Relaxed crystal structures

MgGa2 (P6/mmm), relaxed in r2SCAN:
{"group": "P6/mmm", "cell": {"a": 4.535, "c": 3.04}, "sites": [["Mg", "1a", 0, 0, 0], ["Ga", "2d", "1/3", "2/3", 0.5]]}
